Relaxed structures from a DFT study of SiHCl3 adsorbed on Ru(0001), with a full layer of H in fcc hollows

They can include metastable forms and reference structures, such as a clean host or a free molecule. Learned potentials proposed many of the starting structures, and made any amorphous part.

A slab (Cl3H17Ru64Si), relaxed in r2SCAN+rVV10 with the first 32 atoms held:
85
Lattice="10.788 0 0 -5.394 9.3427 0 0 0 28" pbc="T T F"
Ru 0 1.557 5
Ru 2.697 1.557 5
Ru 5.394 1.557 5
Ru 8.091 1.557 5
Ru -1.349 3.893 5
Ru 1.349 3.893 5
Ru 4.045 3.893 5
Ru 6.743 3.893 5
Ru -2.697 6.229 5
Ru 0 6.229 5
Ru 2.697 6.229 5
Ru 5.394 6.229 5
Ru -4.045 8.564 5
Ru -1.349 8.564 5
Ru 1.349 8.564 5
Ru 4.045 8.564 5
Ru 1.349 0.779 7.126
Ru 4.045 0.779 7.126
Ru 6.743 0.779 7.126
Ru 9.44 0.779 7.126
Ru 0 3.114 7.126
Ru 2.697 3.114 7.126
Ru 5.394 3.114 7.126
Ru 8.091 3.114 7.126
Ru -1.349 5.45 7.126
Ru 1.349 5.45 7.126
Ru 4.045 5.45 7.126
Ru 6.743 5.45 7.126
Ru -2.697 7.786 7.126
Ru 0 7.786 7.126
Ru 2.697 7.786 7.126
Ru 5.394 7.786 7.126
Ru 0.005 1.554 9.232
Ru 2.702 1.554 9.233
Ru 5.399 1.554 9.232
Ru 8.097 1.554 9.232
Ru -1.343 3.889 9.231
Ru 1.353 3.89 9.232
Ru 4.051 3.89 9.232
Ru 6.747 3.89 9.233
Ru -2.693 6.226 9.232
Ru 0.005 6.226 9.233
Ru 2.702 6.226 9.233
Ru 5.4 6.226 9.232
Ru -4.04 8.562 9.231
Ru -1.344 8.562 9.232
Ru 1.354 8.561 9.233
Ru 4.05 8.561 9.233
Ru 1.356 0.774 11.338
Ru 4.053 0.774 11.338
Ru 6.75 0.773 11.338
Ru 9.447 0.774 11.338
Ru 0.007 3.109 11.337
Ru 2.705 3.11 11.338
Ru 5.401 3.11 11.338
Ru 8.099 3.11 11.337
Ru -1.342 5.445 11.336
Ru 1.357 5.447 11.336
Ru 4.053 5.445 11.337
Ru 6.75 5.446 11.338
Ru -2.69 7.781 11.337
Ru 0.009 7.78 11.336
Ru 2.704 7.781 11.336
Ru 5.402 7.781 11.337
H 5.405 0.003 12.369
H 8.1 0 12.373
H -1.337 2.329 12.375
H 1.358 2.333 12.374
H 4.054 2.329 12.375
H 6.753 2.329 12.373
H -2.686 4.665 12.374
H 0.001 4.664 12.364
H 2.713 4.665 12.372
H 5.404 4.666 12.373
H -4.036 7.002 12.374
H -1.346 6.994 12.366
H 1.358 6.997 12.37
H 4.064 6.996 12.366
H -5.387 9.335 12.375
H -2.684 9.335 12.376
Cl 1.072 4.871 15.277
Cl 2.966 7.597 15.276
Cl -0.342 7.878 15.252
Si 1.227 6.785 15.94
H 1.216 6.792 17.406

A slab (Cl3H17Ru64Si), relaxed in r2SCAN+rVV10 with the first 32 atoms held:
85
Lattice="10.788 0 0 -5.394 9.3427 0 0 0 28" pbc="T T F"
Ru 0 1.557 5
Ru 2.697 1.557 5
Ru 5.394 1.557 5
Ru 8.091 1.557 5
Ru -1.349 3.893 5
Ru 1.349 3.893 5
Ru 4.045 3.893 5
Ru 6.743 3.893 5
Ru -2.697 6.229 5
Ru 0 6.229 5
Ru 2.697 6.229 5
Ru 5.394 6.229 5
Ru -4.045 8.564 5
Ru -1.349 8.564 5
Ru 1.349 8.564 5
Ru 4.045 8.564 5
Ru 1.349 0.779 7.126
Ru 4.045 0.779 7.126
Ru 6.743 0.779 7.126
Ru 9.44 0.779 7.126
Ru 0 3.114 7.126
Ru 2.697 3.114 7.126
Ru 5.394 3.114 7.126
Ru 8.091 3.114 7.126
Ru -1.349 5.45 7.126
Ru 1.349 5.45 7.126
Ru 4.045 5.45 7.126
Ru 6.743 5.45 7.126
Ru -2.697 7.786 7.126
Ru 0 7.786 7.126
Ru 2.697 7.786 7.126
Ru 5.394 7.786 7.126
Ru 0.006 1.555 9.232
Ru 2.701 1.554 9.232
Ru 5.399 1.555 9.233
Ru 8.096 1.554 9.233
Ru -1.344 3.89 9.232
Ru 1.354 3.891 9.231
Ru 4.051 3.89 9.233
Ru 6.748 3.89 9.233
Ru -2.692 6.226 9.232
Ru 0.005 6.225 9.232
Ru 2.702 6.226 9.232
Ru 5.399 6.226 9.232
Ru -4.04 8.561 9.233
Ru -1.343 8.561 9.232
Ru 1.353 8.561 9.232
Ru 4.051 8.561 9.232
Ru 1.356 0.774 11.338
Ru 4.052 0.774 11.337
Ru 6.751 0.775 11.336
Ru 9.447 0.772 11.336
Ru 0.008 3.11 11.337
Ru 2.705 3.11 11.338
Ru 5.402 3.109 11.336
Ru 8.098 3.111 11.336
Ru -1.341 5.445 11.338
Ru 1.356 5.445 11.338
Ru 4.053 5.446 11.338
Ru 6.751 5.445 11.338
Ru -2.689 7.781 11.338
Ru 0.007 7.781 11.336
Ru 2.705 7.782 11.338
Ru 5.401 7.782 11.338
H -1.33 2.328 12.361
H 1.358 2.331 12.375
H 4.049 2.324 12.37
H 6.756 2.324 12.37
H -2.689 4.667 12.376
H 0.009 4.664 12.375
H 2.711 4.664 12.375
H 5.404 4.676 12.367
H -4.035 7.001 12.373
H -1.337 7.001 12.375
H 1.358 7.005 12.375
H 4.054 7 12.374
H -5.384 9.337 12.374
H -2.686 9.337 12.374
H 0.002 9.336 12.361
H 2.709 9.337 12.374
Cl 5.367 3.314 15.236
Cl 6.227 0.107 15.299
Cl 8.572 2.453 15.287
Si 6.713 1.969 15.947
H 6.697 1.994 17.413

A slab (Cl3H17Ru64Si), relaxed in rev-vdW-DF2 with the first 32 atoms held:
85
Lattice="10.8452 0 0 -5.4226 9.3922 0 0 0 28.1484" pbc="T T F"
Ru 0 1.565 5.027
Ru 2.711 1.565 5.027
Ru 5.423 1.565 5.027
Ru 8.134 1.565 5.027
Ru -1.356 3.914 5.027
Ru 1.356 3.914 5.027
Ru 4.066 3.914 5.027
Ru 6.779 3.914 5.027
Ru -2.711 6.262 5.027
Ru 0 6.262 5.027
Ru 2.711 6.262 5.027
Ru 5.423 6.262 5.027
Ru -4.066 8.609 5.027
Ru -1.356 8.609 5.027
Ru 1.356 8.609 5.027
Ru 4.066 8.609 5.027
Ru 1.356 0.783 7.164
Ru 4.066 0.783 7.164
Ru 6.779 0.783 7.164
Ru 9.49 0.783 7.164
Ru 0 3.131 7.164
Ru 2.711 3.131 7.164
Ru 5.423 3.131 7.164
Ru 8.134 3.131 7.164
Ru -1.356 5.479 7.164
Ru 1.356 5.479 7.164
Ru 4.066 5.479 7.164
Ru 6.779 5.479 7.164
Ru -2.711 7.827 7.164
Ru 0 7.827 7.164
Ru 2.711 7.827 7.164
Ru 5.423 7.827 7.164
Ru 0.005 1.563 9.281
Ru 2.717 1.563 9.281
Ru 5.428 1.563 9.281
Ru 8.139 1.563 9.281
Ru -1.351 3.91 9.279
Ru 1.361 3.911 9.281
Ru 4.073 3.91 9.279
Ru 6.783 3.91 9.281
Ru -2.706 6.258 9.28
Ru 0.005 6.259 9.281
Ru 2.716 6.259 9.281
Ru 5.428 6.258 9.28
Ru -4.062 8.607 9.281
Ru -1.35 8.607 9.28
Ru 1.361 8.607 9.279
Ru 4.072 8.607 9.281
Ru 1.363 0.777 11.394
Ru 4.074 0.779 11.396
Ru 6.785 0.778 11.396
Ru 9.497 0.779 11.396
Ru 0.006 3.127 11.396
Ru 2.719 3.127 11.396
Ru 5.429 3.127 11.396
Ru 8.142 3.127 11.396
Ru -1.349 5.474 11.395
Ru 1.363 5.475 11.397
Ru 4.074 5.474 11.396
Ru 6.785 5.475 11.396
Ru -2.706 7.824 11.394
Ru 0.008 7.823 11.395
Ru 2.718 7.824 11.396
Ru 5.431 7.824 11.394
H -1.344 2.341 12.443
H 4.074 2.341 12.443
H 6.788 2.343 12.44
H 1.365 2.351 12.434
H -2.702 4.694 12.442
H 0.009 4.691 12.442
H 2.722 4.691 12.442
H 5.432 4.694 12.442
H -4.055 7.035 12.437
H -1.34 7.035 12.433
H 1.365 7.04 12.442
H 4.07 7.035 12.434
H -5.417 9.39 12.438
H -2.698 9.389 12.437
H 0.007 9.386 12.442
H 2.723 9.386 12.443
Cl 1.404 1.13 15.367
Cl 5.26 7.572 15.36
Cl -2.246 7.693 15.372
Si -3.952 8.595 16.047
H -3.957 8.595 17.522

A slab (Cl3H17Ru64Si), relaxed in vdW-DF2 with the first 32 atoms held:
85
Lattice="11.1785 0 0 -5.5893 9.6809 0 0 0 29.0136" pbc="T T F"
Ru 0 1.613 5.181
Ru 2.795 1.613 5.181
Ru 5.589 1.613 5.181
Ru 8.384 1.613 5.181
Ru -1.398 4.034 5.181
Ru 1.398 4.034 5.181
Ru 4.191 4.034 5.181
Ru 6.987 4.034 5.181
Ru -2.795 6.455 5.181
Ru 0 6.455 5.181
Ru 2.795 6.455 5.181
Ru 5.589 6.455 5.181
Ru -4.191 8.874 5.181
Ru -1.398 8.874 5.181
Ru 1.398 8.874 5.181
Ru 4.191 8.874 5.181
Ru 1.398 0.807 7.384
Ru 4.191 0.807 7.384
Ru 6.987 0.807 7.384
Ru 9.782 0.807 7.384
Ru 0 3.227 7.384
Ru 2.795 3.227 7.384
Ru 5.589 3.227 7.384
Ru 8.384 3.227 7.384
Ru -1.398 5.647 7.384
Ru 1.398 5.647 7.384
Ru 4.191 5.647 7.384
Ru 6.987 5.647 7.384
Ru -2.795 8.068 7.384
Ru 0 8.068 7.384
Ru 2.795 8.068 7.384
Ru 5.589 8.068 7.384
Ru 0.005 1.611 9.566
Ru 2.801 1.611 9.566
Ru 5.595 1.611 9.566
Ru 8.389 1.611 9.566
Ru -1.392 4.03 9.565
Ru 1.403 4.031 9.566
Ru 4.198 4.03 9.565
Ru 6.992 4.03 9.566
Ru -2.789 6.45 9.566
Ru 0.006 6.451 9.566
Ru 2.8 6.451 9.566
Ru 5.595 6.45 9.565
Ru -4.186 8.871 9.566
Ru -1.391 8.872 9.566
Ru 1.403 8.872 9.565
Ru 4.197 8.871 9.566
Ru 1.404 0.802 11.744
Ru 4.198 0.803 11.747
Ru 6.993 0.802 11.748
Ru 9.788 0.803 11.747
Ru 0.006 3.224 11.747
Ru 2.802 3.224 11.747
Ru 5.595 3.224 11.748
Ru 8.391 3.224 11.748
Ru -1.391 5.643 11.747
Ru 1.404 5.644 11.748
Ru 4.199 5.643 11.747
Ru 6.993 5.644 11.747
Ru -2.789 8.065 11.744
Ru 0.007 8.064 11.747
Ru 2.8 8.065 11.747
Ru 5.597 8.065 11.743
H -1.389 2.415 12.771
H 1.404 2.424 12.763
H 4.196 2.415 12.771
H 6.993 2.417 12.768
H -2.789 4.84 12.771
H 0.006 4.837 12.77
H 2.802 4.837 12.77
H 5.596 4.84 12.771
H -4.186 7.254 12.765
H -1.385 7.254 12.763
H 1.404 7.258 12.77
H 4.192 7.253 12.763
H -5.586 9.679 12.765
H -2.785 9.679 12.765
H 0.004 9.676 12.771
H 2.803 9.677 12.771
Cl 1.413 1.139 15.813
Cl -2.505 7.886 15.819
Cl 5.297 7.904 15.811
Si -4.189 8.871 16.497
H -4.193 8.872 17.961
